Relaxed structures: Pnma Nb2C(100) on R-3m Sb(01-15)

10 cells of Nb2C(100) on 5 of Sb(01-15), with [001] along [31-4-1]; the film is strained by +4.9% and −1.7% in the plane and −1.2% along its normal. The learned potential PET-MAD placed the film on the substrate, for up to three pairs of terminations. DFT then relaxed up to 6 Å on each side of the interface, with the rest of the substrate held and the rest of the film rigid, and the same atoms of each slab alone.

The interface (60 C, 120 Nb and 60 Sb atoms), relaxed in r2SCAN+rVV10:
240
Lattice="-6.4945 -7.3031 0 15.1538 -7.3031 0 0 0 40.32" pbc="T T F"
Sb 4.332 -11.33 7.016
Sb 8.661 -11.33 7.016
Sb -2.163 -4.027 7.016
Sb 2.167 -4.027 7.016
Sb 6.497 -4.027 7.016
Sb 6.496 -13.11 7.726
Sb -4.328 -5.806 7.726
Sb 0.002 -5.806 7.726
Sb 4.332 -5.806 7.726
Sb 8.661 -5.807 7.726
Sb -2.17 -8.277 8.837
Sb 2.16 -8.277 8.837
Sb 6.49 -8.277 8.837
Sb 10.819 -8.277 8.837
Sb -0.005 -0.974 8.837
Sb -0.004 -10.05 9.578
Sb 4.326 -10.05 9.578
Sb 8.656 -10.05 9.578
Sb -2.168 -2.747 9.578
Sb 2.161 -2.747 9.578
Sb 6.488 -12.43 10.597
Sb -4.336 -5.127 10.597
Sb -0.006 -5.127 10.597
Sb 4.323 -5.127 10.597
Sb 8.653 -5.127 10.597
Sb 8.653 -14.217 11.377
Sb -2.171 -6.914 11.377
Sb 2.159 -6.914 11.377
Sb 6.489 -6.914 11.377
Sb 10.818 -6.914 11.377
Sb 2.329 -2.009 12.491
Sb 4.476 -9.083 12.64
Sb 13.011 -9.104 12.723
Sb 0.088 -9.086 13.155
Sb 8.645 -8.961 13.317
Sb 0.064 -3.619 13.256
Sb 6.482 -10.863 13.457
Sb 4.3 -3.932 13.527
Sb 2.337 -10.788 13.631
Sb 10.852 -10.855 13.707
Sb 8.668 -13.073 14.302
Sb -1.768 -6.173 14.427
Sb 2.139 -6.096 14.356
Sb 6.859 -5.909 14.445
Sb -4.321 -7.54 14.72
Sb 13.158 -7.6 15.726
Sb 4.562 -7.019 15.785
Sb 10.801 -5.696 15.797
Sb -0.571 -8.552 15.981
Sb 0.421 -2.533 16.047
Sb 8.771 -7.77 16.107
Sb 3.007 -9.485 16.206
Sb 3.984 -3.352 16.35
Sb 11.224 -9.823 16.457
Sb -1.545 -4.504 16.716
Sb 6.021 -10.318 17.401
Sb 7.135 -4.745 17.444
Sb 8.62 -12.627 17.466
Sb 1.486 -6.141 17.498
Sb -3.983 -7.726 17.676
Nb 3.481 -11.319 18.292
Nb 1.143 -9.003 18.335
Nb 6.709 -7.548 18.315
Nb 12.377 -6.04 18.348
Nb 4.386 -5.391 18.317
Nb 9.15 -9.707 18.383
Nb -1.247 -6.807 18.421
Nb 2.006 -3.166 18.373
Nb -0.383 -0.889 18.385
Nb -3.63 -4.518 18.52
C -0.819 -8.776 19.232
C 12.792 -7.998 19.178
C 4.78 -7.305 19.213
C 10.419 -5.884 19.225
C 0.024 -2.873 19.218
C 9.544 -11.615 19.34
C 1.578 -10.931 19.298
C 7.187 -9.459 19.263
C 2.442 -5.081 19.308
C -3.185 -6.492 19.373
Nb 10.805 -7.857 20.025
Nb -1.985 -2.676 20.037
Nb 7.519 -11.438 20.1
Nb 5.115 -9.254 20.059
Nb 2.796 -7.091 20.086
Nb -5.225 -6.338 20.133
Nb 8.436 -5.689 20.086
Nb 0.371 -4.851 20.092
Nb 6.044 -3.423 20.076
Nb -2.773 -8.578 20.162
Nb 4.739 -12.274 21.075
Nb 10.344 -10.751 21.14
Nb 2.384 -10.075 21.079
Nb 7.938 -8.561 21.083
Nb 0.004 -7.866 21.108
Nb 13.601 -7.123 21.079
Nb 5.583 -6.4 21.083
Nb -2.383 -5.662 21.148
Nb 3.222 -4.193 21.093
Nb 0.832 -1.991 21.085
C 8.296 -10.587 21.934
C 0.344 -9.902 21.916
C 5.923 -8.418 21.915
C 11.568 -6.986 21.898
C 3.552 -6.224 21.923
C 9.198 -4.791 21.912
C 1.183 -4.026 21.916
C -1.207 -1.84 21.906
C -2.039 -7.694 21.958
C -4.45 -5.485 21.955
Nb 8.664 -12.618 22.809
Nb 6.273 -10.427 22.79
Nb 11.929 -8.977 22.789
Nb 3.915 -8.239 22.802
Nb -4.087 -7.508 22.815
Nb 9.565 -6.803 22.796
Nb 1.535 -6.045 22.801
Nb 7.178 -4.607 22.793
Nb -0.844 -3.841 22.806
Nb 4.811 -2.415 22.814
Nb 3.481 -11.161 23.784
Nb 9.11 -9.701 23.784
Nb 1.1 -8.97 23.784
Nb 6.728 -7.51 23.784
Nb -1.282 -6.78 23.784
Nb 12.357 -6.049 23.784
Nb 4.347 -5.319 23.784
Nb -3.663 -4.589 23.784
Nb 1.966 -3.128 23.784
Nb -0.416 -0.937 23.784
C 7.884 -13.542 24.651
C 5.503 -11.351 24.651
C 11.131 -9.89 24.651
C 3.122 -9.16 24.651
C 8.75 -7.699 24.651
C 0.74 -6.969 24.651
C 6.369 -5.508 24.651
C -1.641 -4.778 24.651
C 3.987 -3.317 24.651
C 1.606 -1.126 24.651
Nb 7.523 -11.55 25.522
Nb 5.142 -9.359 25.522
Nb -2.868 -8.629 25.522
Nb 10.771 -7.898 25.522
Nb 2.761 -7.168 25.522
Nb -5.249 -6.438 25.522
Nb 8.389 -5.707 25.522
Nb 0.379 -4.977 25.522
Nb 6.008 -3.516 25.522
Nb -2.002 -2.786 25.522
Nb 4.695 -12.256 26.475
Nb 10.324 -10.796 26.475
Nb 2.314 -10.065 26.475
Nb 7.942 -8.605 26.475
Nb -0.068 -7.874 26.475
Nb 13.571 -7.144 26.475
Nb 5.561 -6.414 26.475
Nb -2.449 -5.683 26.475
Nb 3.18 -4.223 26.475
Nb 0.799 -2.032 26.475
C 6.718 -12.45 27.343
C 4.337 -10.259 27.343
C 9.966 -8.799 27.343
C 1.956 -8.068 27.343
C -6.054 -7.338 27.343
C 7.584 -6.608 27.343
C -0.426 -5.877 27.343
C 5.203 -4.417 27.343
C -2.807 -3.686 27.343
C 2.822 -2.226 27.343
Nb 8.739 -12.633 28.21
Nb 6.358 -10.442 28.21
Nb 11.987 -8.981 28.21
Nb 3.977 -8.251 28.21
Nb -4.033 -7.521 28.21
Nb 9.605 -6.79 28.21
Nb 1.595 -6.06 28.21
Nb 7.224 -4.6 28.21
Nb -0.786 -3.869 28.21
Nb 4.843 -2.409 28.21
Nb 3.548 -11.165 29.204
Nb 9.177 -9.705 29.204
Nb 1.167 -8.974 29.204
Nb 6.796 -7.514 29.204
Nb -1.214 -6.783 29.204
Nb 12.424 -6.053 29.204
Nb 4.414 -5.323 29.204
Nb -3.596 -4.592 29.204
Nb 2.033 -3.132 29.204
Nb -0.348 -0.941 29.204
C 9.539 -11.71 30.052
C 1.529 -10.979 30.052
C 7.158 -9.519 30.052
C -0.852 -8.789 30.052
C 12.786 -8.058 30.052
C 4.777 -7.328 30.052
C -3.233 -6.598 30.052
C 10.405 -5.867 30.052
C 2.395 -5.137 30.052
C 0.014 -2.946 30.052
Nb 7.479 -11.568 30.861
Nb 5.097 -9.377 30.861
Nb -2.912 -8.647 30.861
Nb 10.726 -7.917 30.861
Nb 2.716 -7.186 30.861
Nb -5.294 -6.456 30.861
Nb 8.345 -5.726 30.861
Nb 0.335 -4.995 30.861
Nb 5.963 -3.535 30.861
Nb -2.047 -2.804 30.861
Nb 4.669 -12.344 31.91
Nb 10.297 -10.884 31.91
Nb 2.287 -10.153 31.91
Nb 7.916 -8.693 31.91
Nb -0.094 -7.963 31.91
Nb 13.544 -7.232 31.91
Nb 5.535 -6.502 31.91
Nb -2.475 -5.772 31.91
Nb 3.153 -4.311 31.91
Nb 0.772 -2.12 31.91
C 8.279 -10.668 32.811
C 0.269 -9.938 32.811
C 5.898 -8.477 32.811
C -2.112 -7.747 32.811
C 11.527 -7.016 32.811
C 3.517 -6.286 32.811
C -4.493 -5.556 32.811
C 9.145 -4.825 32.811
C 1.135 -4.095 32.811
C -1.246 -1.904 32.811
Nb 8.638 -12.661 33.363
Nb 6.256 -10.47 33.363
Nb 11.885 -9.009 33.363
Nb 3.875 -8.279 33.363
Nb -4.135 -7.549 33.363
Nb 9.504 -6.818 33.363
Nb 1.494 -6.088 33.363
Nb 7.122 -4.627 33.363
Nb -0.888 -3.897 33.363
Nb 4.741 -2.436 33.363

The strained slab of Pnma Nb2C(100) alone (60 C and 120 Nb atoms), relaxed in r2SCAN+rVV10:
180
Lattice="-6.4945 -7.3031 0 15.1538 -7.3031 0 0 0 28" pbc="T T F"
Nb 6.022 -13.303 6.617
Nb 3.641 -11.112 6.617
Nb 9.269 -9.651 6.617
Nb 1.26 -8.921 6.617
Nb 6.888 -7.46 6.617
Nb -1.121 -6.73 6.617
Nb 4.506 -5.269 6.617
Nb -3.503 -4.539 6.617
Nb 2.125 -3.078 6.617
Nb -0.256 -0.887 6.617
C 9.616 -11.65 7.152
C 1.606 -10.921 7.152
C 7.234 -9.459 7.152
C -0.775 -8.73 7.152
C 12.863 -7.999 7.152
C 4.852 -7.268 7.152
C -3.157 -6.538 7.152
C 10.482 -5.808 7.152
C 2.471 -5.078 7.152
C 0.09 -2.887 7.152
Nb 7.598 -11.413 8.076
Nb 5.217 -9.222 8.076
Nb -2.793 -8.492 8.076
Nb 10.846 -7.762 8.077
Nb 2.835 -7.032 8.077
Nb -5.174 -6.301 8.076
Nb 8.465 -5.571 8.077
Nb 0.454 -4.84 8.077
Nb 6.083 -3.381 8.076
Nb -1.927 -2.65 8.077
Nb 4.766 -12.201 9.11
Nb 10.395 -10.74 9.11
Nb 2.385 -10.01 9.11
Nb 8.013 -8.549 9.11
Nb 0.004 -7.819 9.11
Nb 13.642 -7.089 9.11
Nb 5.632 -6.358 9.11
Nb -2.378 -5.628 9.11
Nb 3.251 -4.168 9.11
Nb 0.87 -1.976 9.11
C 8.341 -10.6 9.939
C 0.331 -9.87 9.939
C 5.96 -8.409 9.939
C -2.05 -7.679 9.939
C 11.588 -6.949 9.939
C 3.578 -6.218 9.939
C -4.431 -5.488 9.939
C 9.207 -4.758 9.939
C 1.197 -4.027 9.939
C -1.184 -1.836 9.939
Nb 8.701 -12.605 10.803
Nb 6.319 -10.414 10.803
Nb 11.948 -8.953 10.803
Nb 3.938 -8.223 10.803
Nb -4.072 -7.493 10.803
Nb 9.567 -6.763 10.803
Nb 1.557 -6.032 10.803
Nb 7.186 -4.572 10.803
Nb -0.825 -3.841 10.803
Nb 4.804 -2.381 10.803
Nb 3.501 -11.139 11.788
Nb 9.13 -9.678 11.788
Nb 1.12 -8.948 11.788
Nb 6.749 -7.488 11.788
Nb -1.261 -6.757 11.788
Nb 12.377 -6.027 11.788
Nb 4.367 -5.297 11.788
Nb -3.643 -4.566 11.788
Nb 1.986 -3.106 11.788
Nb -0.395 -0.915 11.788
C 7.905 -13.519 12.655
C 5.523 -11.328 12.655
C 11.152 -9.868 12.655
C 3.142 -9.137 12.655
C 8.771 -7.677 12.655
C 0.761 -6.947 12.655
C 6.389 -5.486 12.655
C -1.621 -4.756 12.655
C 4.008 -3.295 12.655
C 1.627 -1.104 12.655
Nb 7.544 -11.527 13.527
Nb 5.163 -9.337 13.527
Nb -2.847 -8.606 13.527
Nb 10.791 -7.876 13.527
Nb 2.781 -7.146 13.527
Nb -5.229 -6.415 13.527
Nb 8.41 -5.685 13.527
Nb 0.4 -4.955 13.527
Nb 6.029 -3.494 13.527
Nb -1.981 -2.764 13.527
Nb 4.716 -12.234 14.479
Nb 10.344 -10.773 14.479
Nb 2.334 -10.043 14.479
Nb 7.963 -8.582 14.479
Nb -0.047 -7.852 14.479
Nb 13.592 -7.122 14.479
Nb 5.582 -6.391 14.479
Nb -2.428 -5.661 14.479
Nb 3.2 -4.2 14.479
Nb 0.819 -2.01 14.479
C 6.739 -12.428 15.347
C 4.357 -10.237 15.347
C 9.986 -8.776 15.347
C 1.976 -8.046 15.347
C -6.034 -7.316 15.347
C 7.605 -6.585 15.347
C -0.405 -5.855 15.347
C 5.223 -4.394 15.347
C -2.787 -3.664 15.347
C 2.842 -2.204 15.347
Nb 8.76 -12.61 16.214
Nb 6.379 -10.42 16.214
Nb 12.007 -8.959 16.214
Nb 3.997 -8.229 16.214
Nb -4.013 -7.498 16.214
Nb 9.626 -6.768 16.214
Nb 1.616 -6.038 16.214
Nb 7.245 -4.577 16.214
Nb -0.765 -3.847 16.214
Nb 4.863 -2.386 16.214
Nb 3.569 -11.143 17.208
Nb 9.197 -9.682 17.208
Nb 1.188 -8.952 17.208
Nb 6.816 -7.491 17.208
Nb -1.194 -6.761 17.208
Nb 12.445 -6.031 17.208
Nb 4.435 -5.3 17.208
Nb -3.575 -4.57 17.208
Nb 2.054 -3.11 17.208
Nb -0.328 -0.919 17.208
C 9.56 -11.688 18.056
C 1.55 -10.957 18.056
C 7.178 -9.496 18.056
C -0.832 -8.766 18.056
C 12.807 -8.036 18.056
C 4.797 -7.306 18.056
C -3.213 -6.575 18.056
C 10.426 -5.845 18.056
C 2.416 -5.115 18.056
C 0.034 -2.924 18.056
Nb 7.499 -11.546 18.865
Nb 5.118 -9.355 18.865
Nb -2.892 -8.625 18.865
Nb 10.746 -7.894 18.865
Nb 2.737 -7.164 18.865
Nb -5.273 -6.434 18.865
Nb 8.365 -5.703 18.865
Nb 0.355 -4.973 18.865
Nb 5.984 -3.513 18.865
Nb -2.026 -2.782 18.865
Nb 4.689 -12.322 19.914
Nb 10.318 -10.861 19.914
Nb 2.308 -10.131 19.914
Nb 7.936 -8.671 19.914
Nb -0.074 -7.94 19.914
Nb 13.565 -7.21 19.914
Nb 5.555 -6.48 19.914
Nb -2.455 -5.749 19.914
Nb 3.174 -4.289 19.914
Nb 0.792 -2.098 19.914
C 8.3 -10.646 20.815
C 0.29 -9.915 20.815
C 5.919 -8.455 20.815
C -2.091 -7.724 20.815
C 11.547 -6.994 20.815
C 3.537 -6.264 20.815
C -4.473 -5.533 20.815
C 9.166 -4.803 20.815
C 1.156 -4.073 20.815
C -1.226 -1.882 20.815
Nb 8.658 -12.638 21.367
Nb 6.277 -10.447 21.367
Nb 11.905 -8.987 21.367
Nb 3.895 -8.257 21.367
Nb -4.114 -7.526 21.367
Nb 9.524 -6.796 21.367
Nb 1.514 -6.066 21.367
Nb 7.143 -4.605 21.367
Nb -0.867 -3.875 21.367
Nb 4.761 -2.414 21.367

The interface (60 C, 120 Nb and 60 Sb atoms), relaxed in r2SCAN+rVV10:
240
Lattice="-6.4945 -7.3031 0 15.1538 -7.3031 0 0 0 40.32" pbc="T T F"
Sb 4.332 -11.33 7.05
Sb 8.661 -11.33 7.05
Sb -2.163 -4.027 7.05
Sb 2.167 -4.027 7.05
Sb 6.497 -4.027 7.05
Sb 6.496 -13.11 7.76
Sb -4.328 -5.806 7.76
Sb 0.002 -5.806 7.76
Sb 4.332 -5.806 7.76
Sb 8.661 -5.807 7.76
Sb -2.17 -8.277 8.87
Sb 2.16 -8.277 8.87
Sb 6.49 -8.277 8.87
Sb 10.819 -8.277 8.87
Sb -0.005 -0.974 8.87
Sb -0.004 -10.05 9.611
Sb 4.326 -10.05 9.611
Sb 8.656 -10.05 9.611
Sb -2.168 -2.747 9.611
Sb 2.161 -2.747 9.611
Sb 6.488 -12.43 10.63
Sb -4.336 -5.127 10.63
Sb -0.006 -5.127 10.63
Sb 4.323 -5.127 10.63
Sb 8.653 -5.127 10.63
Sb 8.653 -14.217 11.41
Sb -2.171 -6.914 11.41
Sb 2.159 -6.914 11.41
Sb 6.489 -6.914 11.41
Sb 10.818 -6.914 11.41
Sb 4.327 -9.266 12.553
Sb 8.655 -9.286 12.642
Sb 13.073 -9.018 12.724
Sb 2.269 -1.742 12.732
Sb 0.003 -9.214 12.793
Sb 6.53 -11.085 13.441
Sb 0.027 -3.514 13.352
Sb 2.178 -10.966 13.528
Sb 10.941 -10.877 13.525
Sb 4.226 -3.605 13.617
Sb -1.808 -5.78 14.203
Sb 8.688 -13.049 14.402
Sb 2.095 -5.877 14.361
Sb 10.636 -6.02 14.568
Sb 4.299 -7.579 14.853
Sb 8.628 -8.112 15.29
Sb -0.026 -7.735 15.394
Sb 6.6 -6.029 15.437
Sb 13.037 -7.257 15.72
Sb 1.407 -0.763 16
Sb 11.277 -9.651 16.219
Sb 2.766 -9.492 16.202
Sb 4.158 -2.594 16.423
Sb -3.152 -6.109 16.616
Sb 8.784 -12.234 17.429
Sb 6.13 -9.759 17.393
Sb 1.666 -5.628 17.443
Sb 6.848 -3.782 17.526
Sb -1.041 -3.237 17.485
Sb 9.632 -6.153 17.577
Nb 9.186 -9.083 18.244
Nb 14.761 -7.662 18.338
Nb 6.776 -6.739 18.331
Nb 2.019 -2.558 18.343
Nb 6.03 -12.778 18.421
Nb 11.495 -11.299 18.426
Nb 1.166 -8.348 18.39
Nb 4.364 -4.65 18.425
Nb -1.097 -6.119 18.497
Nb 3.678 -10.56 18.582
C 7.223 -8.763 19.184
C -0.795 -8.117 19.187
C 12.834 -7.42 19.202
C 4.835 -6.611 19.161
C 9.526 -10.997 19.329
C 1.644 -10.309 19.334
C -3.19 -5.972 19.297
C 2.422 -4.439 19.324
C 0.077 -2.28 19.289
C 10.524 -5.229 19.389
Nb -2.816 -8.022 19.931
Nb 7.509 -10.816 20.02
Nb 5.185 -8.605 20.034
Nb 10.858 -7.276 20.04
Nb 9.96 -13.097 20.076
Nb -0.43 -10.062 20.133
Nb 13.166 -9.378 20.081
Nb 2.835 -6.513 20.062
Nb 8.426 -5.014 20.118
Nb 0.416 -4.263 20.122
Nb 7.169 -13.756 21.088
Nb 10.396 -10.092 21.099
Nb 2.414 -9.347 21.115
Nb 8.022 -7.912 21.073
Nb 0 -7.172 21.112
Nb 5.643 -5.707 21.091
Nb -2.377 -4.998 21.11
Nb 3.277 -3.518 21.108
Nb 0.879 -1.336 21.091
Nb 4.803 -11.562 21.167
C 6.835 -11.737 21.948
C 10.035 -8.084 21.944
C 2.907 -1.506 21.916
C 9.178 -13.93 21.954
C 12.424 -10.282 21.956
C 4.444 -9.522 21.951
C 2.034 -7.334 21.959
C 7.657 -5.906 21.963
C -0.343 -5.16 21.974
C 5.293 -3.709 21.969
Nb 8.831 -11.925 22.817
Nb 6.459 -9.716 22.805
Nb -1.581 -8.989 22.806
Nb 12.066 -8.262 22.804
Nb 4.07 -7.536 22.809
Nb -3.939 -6.826 22.799
Nb 9.693 -6.095 22.82
Nb 1.683 -5.35 22.825
Nb 7.316 -3.884 22.832
Nb -0.711 -3.148 22.824
Nb 6.016 -12.602 23.788
Nb 11.645 -11.142 23.788
Nb 3.635 -10.411 23.788
Nb 9.263 -8.951 23.788
Nb 1.253 -8.22 23.788
Nb 14.892 -7.49 23.788
Nb 6.882 -6.76 23.788
Nb -1.128 -6.03 23.788
Nb 4.501 -4.569 23.788
Nb 2.119 -2.378 23.788
C 8.039 -12.796 24.656
C 5.658 -10.605 24.656
C 11.286 -9.145 24.656
C 3.276 -8.414 24.656
C -4.733 -7.684 24.656
C 8.905 -6.954 24.656
C 0.895 -6.223 24.656
C 6.524 -4.763 24.656
C -1.486 -4.033 24.656
C 4.143 -2.572 24.656
Nb 10.06 -12.979 25.523
Nb 7.679 -10.788 25.523
Nb -0.331 -10.058 25.523
Nb 13.308 -9.328 25.523
Nb 5.298 -8.597 25.523
Nb -2.712 -7.867 25.523
Nb 10.926 -7.137 25.523
Nb 2.916 -6.406 25.523
Nb 8.545 -4.946 25.523
Nb 0.535 -4.215 25.523
Nb 7.249 -13.709 26.506
Nb 4.867 -11.518 26.506
Nb 10.496 -10.057 26.506
Nb 2.486 -9.327 26.506
Nb 8.114 -7.866 26.506
Nb 0.105 -7.136 26.506
Nb 5.733 -5.676 26.506
Nb -2.277 -4.945 26.506
Nb 3.352 -3.485 26.506
Nb 0.971 -1.294 26.506
C 10.855 -12.062 27.373
C 2.845 -11.332 27.373
C 8.474 -9.871 27.373
C 0.464 -9.141 27.373
C 14.102 -8.411 27.373
C 6.093 -7.68 27.373
C -1.917 -6.95 27.373
C 11.721 -6.22 27.373
C 3.711 -5.489 27.373
C 1.33 -3.298 27.373
Nb 8.834 -11.861 28.244
Nb 6.452 -9.671 28.244
Nb -1.558 -8.94 28.244
Nb 12.081 -8.21 28.244
Nb 4.071 -7.48 28.244
Nb -3.939 -6.749 28.244
Nb 9.7 -6.019 28.244
Nb 1.69 -5.289 28.244
Nb 7.318 -3.828 28.244
Nb -0.692 -3.098 28.244
Nb 6.034 -12.637 29.224
Nb 11.663 -11.177 29.224
Nb 3.653 -10.446 29.224
Nb 9.282 -8.986 29.224
Nb 1.272 -8.255 29.224
Nb 14.91 -7.525 29.224
Nb 6.9 -6.795 29.224
Nb -1.11 -6.064 29.224
Nb 4.519 -4.604 29.224
Nb 2.138 -2.413 29.224
C 9.646 -10.976 30.055
C 1.636 -10.246 30.055
C 7.265 -8.785 30.055
C -0.745 -8.055 30.055
C 12.893 -7.325 30.055
C 4.884 -6.595 30.055
C -3.126 -5.864 30.055
C 10.512 -5.134 30.055
C 2.502 -4.404 30.055
C 0.121 -2.213 30.055
Nb 9.987 -12.998 30.888
Nb 7.605 -10.807 30.888
Nb -0.405 -10.076 30.888
Nb 13.234 -9.346 30.888
Nb 5.224 -8.616 30.888
Nb -2.786 -7.886 30.888
Nb 10.852 -7.155 30.888
Nb 2.843 -6.425 30.888
Nb 8.471 -4.964 30.888
Nb 0.461 -4.234 30.888
Nb 7.138 -13.78 31.95
Nb 4.757 -11.589 31.95
Nb 10.385 -10.128 31.95
Nb 2.375 -9.398 31.95
Nb 8.004 -7.937 31.95
Nb -0.006 -7.207 31.95
Nb 5.623 -5.746 31.95
Nb -2.387 -5.016 31.95
Nb 3.241 -3.555 31.95
Nb 0.86 -1.364 31.95
C 9.181 -13.938 32.833
C 6.8 -11.747 32.833
C 12.428 -10.287 32.833
C 4.418 -9.556 32.833
C 10.047 -8.096 32.833
C 2.037 -7.365 32.833
C 7.666 -5.905 32.833
C -0.344 -5.174 32.833
C 5.285 -3.714 32.833
C 2.903 -1.523 32.833
Nb 8.807 -11.942 33.389
Nb 6.425 -9.751 33.389
Nb -1.584 -9.021 33.389
Nb 12.054 -8.291 33.389
Nb 4.044 -7.56 33.389
Nb -3.966 -6.83 33.389
Nb 9.673 -6.1 33.389
Nb 1.663 -5.37 33.389
Nb 7.291 -3.909 33.389
Nb -0.719 -3.178 33.389

The strained slab of Pnma Nb2C(100) alone (60 C and 120 Nb atoms), relaxed in r2SCAN+rVV10:
180
Lattice="-6.4945 -7.3031 0 15.1538 -7.3031 0 0 0 28" pbc="T T F"
Nb 5.986 -12.767 6.608
Nb 3.604 -10.576 6.608
Nb 9.233 -9.115 6.608
Nb 1.223 -8.385 6.607
Nb 6.851 -6.925 6.607
Nb -1.158 -6.194 6.608
Nb 4.471 -4.734 6.609
Nb -3.539 -4.003 6.608
Nb 2.089 -2.542 6.608
Nb -0.292 -0.352 6.607
C 9.578 -11.113 7.161
C 1.568 -10.383 7.161
C 7.196 -8.923 7.161
C -0.814 -8.192 7.161
C 12.825 -7.462 7.161
C 4.815 -6.732 7.161
C -3.195 -6.001 7.161
C 10.444 -5.271 7.161
C 2.434 -4.541 7.161
C 0.053 -2.35 7.161
Nb 9.921 -13.104 8.057
Nb 7.54 -10.913 8.057
Nb -0.47 -10.182 8.058
Nb 13.168 -9.452 8.058
Nb 5.158 -8.722 8.058
Nb -2.852 -7.991 8.058
Nb 10.787 -7.261 8.057
Nb 2.776 -6.531 8.057
Nb 8.405 -5.071 8.056
Nb 0.395 -4.34 8.057
Nb 7.107 -13.811 9.114
Nb 4.726 -11.621 9.114
Nb 10.354 -10.16 9.114
Nb 2.344 -9.43 9.114
Nb 7.973 -7.969 9.114
Nb -0.037 -7.239 9.114
Nb 5.591 -5.778 9.114
Nb -2.418 -5.048 9.114
Nb 3.21 -3.587 9.114
Nb 0.829 -1.396 9.114
C 9.143 -13.982 9.947
C 6.762 -11.791 9.947
C 12.39 -10.33 9.947
C 4.38 -9.6 9.947
C 10.009 -8.139 9.947
C 1.999 -7.409 9.947
C 7.628 -5.949 9.947
C -0.382 -5.218 9.947
C 5.246 -3.758 9.947
C 2.865 -1.567 9.947
Nb 8.773 -11.99 10.81
Nb 6.392 -9.799 10.811
Nb -1.618 -9.069 10.811
Nb 12.02 -8.338 10.811
Nb 4.01 -7.608 10.811
Nb -4 -6.878 10.811
Nb 9.639 -6.148 10.81
Nb 1.629 -5.417 10.81
Nb 7.258 -3.957 10.81
Nb -0.752 -3.226 10.811
Nb 5.958 -12.675 11.774
Nb 11.586 -11.214 11.774
Nb 3.576 -10.484 11.774
Nb 9.205 -9.023 11.774
Nb 1.195 -8.293 11.774
Nb 14.834 -7.562 11.774
Nb 6.824 -6.832 11.774
Nb -1.186 -6.102 11.774
Nb 4.442 -4.641 11.774
Nb 2.061 -2.45 11.774
C 7.981 -12.869 12.641
C 5.599 -10.678 12.641
C 11.228 -9.217 12.641
C 3.218 -8.487 12.641
C -4.792 -7.756 12.641
C 8.847 -7.026 12.641
C 0.837 -6.296 12.641
C 6.466 -4.835 12.641
C -1.544 -4.105 12.641
C 4.084 -2.644 12.641
Nb 10.002 -13.051 13.509
Nb 7.621 -10.861 13.509
Nb -0.389 -10.13 13.509
Nb 13.249 -9.4 13.509
Nb 5.239 -8.669 13.509
Nb -2.771 -7.939 13.509
Nb 10.868 -7.209 13.509
Nb 2.858 -6.479 13.509
Nb 8.487 -5.018 13.509
Nb 0.477 -4.288 13.509
Nb 7.19 -13.781 14.492
Nb 4.809 -11.59 14.492
Nb 10.437 -10.13 14.492
Nb 2.428 -9.399 14.492
Nb 8.056 -7.939 14.492
Nb 0.046 -7.208 14.492
Nb 5.675 -5.748 14.492
Nb -2.335 -5.018 14.492
Nb 3.294 -3.557 14.492
Nb 0.912 -1.366 14.492
C 10.797 -12.134 15.359
C 2.787 -11.404 15.359
C 8.415 -9.944 15.359
C 0.406 -9.213 15.359
C 14.044 -8.483 15.359
C 6.034 -7.753 15.359
C -1.976 -7.022 15.359
C 11.663 -6.292 15.359
C 3.653 -5.562 15.359
C 1.272 -3.371 15.359
Nb 8.775 -11.934 16.229
Nb 6.394 -9.743 16.229
Nb -1.616 -9.013 16.229
Nb 12.023 -8.282 16.229
Nb 4.013 -7.552 16.229
Nb -3.997 -6.822 16.229
Nb 9.641 -6.091 16.229
Nb 1.631 -5.361 16.229
Nb 7.26 -3.9 16.229
Nb -0.75 -3.17 16.229
Nb 5.976 -12.709 17.21
Nb 11.605 -11.249 17.21
Nb 3.595 -10.518 17.21
Nb 9.223 -9.058 17.21
Nb 1.213 -8.328 17.21
Nb 14.852 -7.597 17.21
Nb 6.842 -6.867 17.21
Nb -1.168 -6.137 17.21
Nb 4.461 -4.676 17.21
Nb 2.079 -2.485 17.21
C 9.588 -11.049 18.041
C 1.578 -10.318 18.041
C 7.207 -8.858 18.041
C -0.803 -8.127 18.041
C 12.835 -7.397 18.041
C 4.825 -6.667 18.041
C -3.185 -5.936 18.041
C 10.454 -5.206 18.041
C 2.444 -4.476 18.041
C 0.063 -2.285 18.041
Nb 9.928 -13.07 18.873
Nb 7.547 -10.879 18.873
Nb -0.463 -10.149 18.873
Nb 13.176 -9.418 18.873
Nb 5.166 -8.688 18.873
Nb -2.844 -7.958 18.873
Nb 10.794 -7.228 18.873
Nb 2.784 -6.497 18.873
Nb 8.413 -5.037 18.873
Nb 0.403 -4.306 18.873
Nb 4.698 -11.661 19.936
Nb 10.327 -10.2 19.936
Nb 2.317 -9.47 19.936
Nb 7.946 -8.01 19.936
Nb -0.064 -7.279 19.936
Nb 13.574 -6.549 19.936
Nb 5.564 -5.819 19.936
Nb -2.445 -5.088 19.936
Nb 3.183 -3.628 19.936
Nb 0.802 -1.437 19.936
C 9.123 -14.01 20.818
C 6.741 -11.82 20.818
C 12.37 -10.359 20.818
C 4.36 -9.629 20.818
C 9.989 -8.168 20.818
C 1.979 -7.438 20.818
C 7.608 -5.977 20.818
C -0.402 -5.247 20.818
C 5.226 -3.786 20.818
C 2.845 -1.595 20.818
Nb 8.748 -12.014 21.374
Nb 6.367 -9.824 21.374
Nb -1.643 -9.093 21.374
Nb 11.996 -8.363 21.374
Nb 3.986 -7.633 21.374
Nb -4.024 -6.902 21.374
Nb 9.614 -6.172 21.374
Nb 1.605 -5.442 21.374
Nb 7.233 -3.981 21.374
Nb -0.777 -3.251 21.374
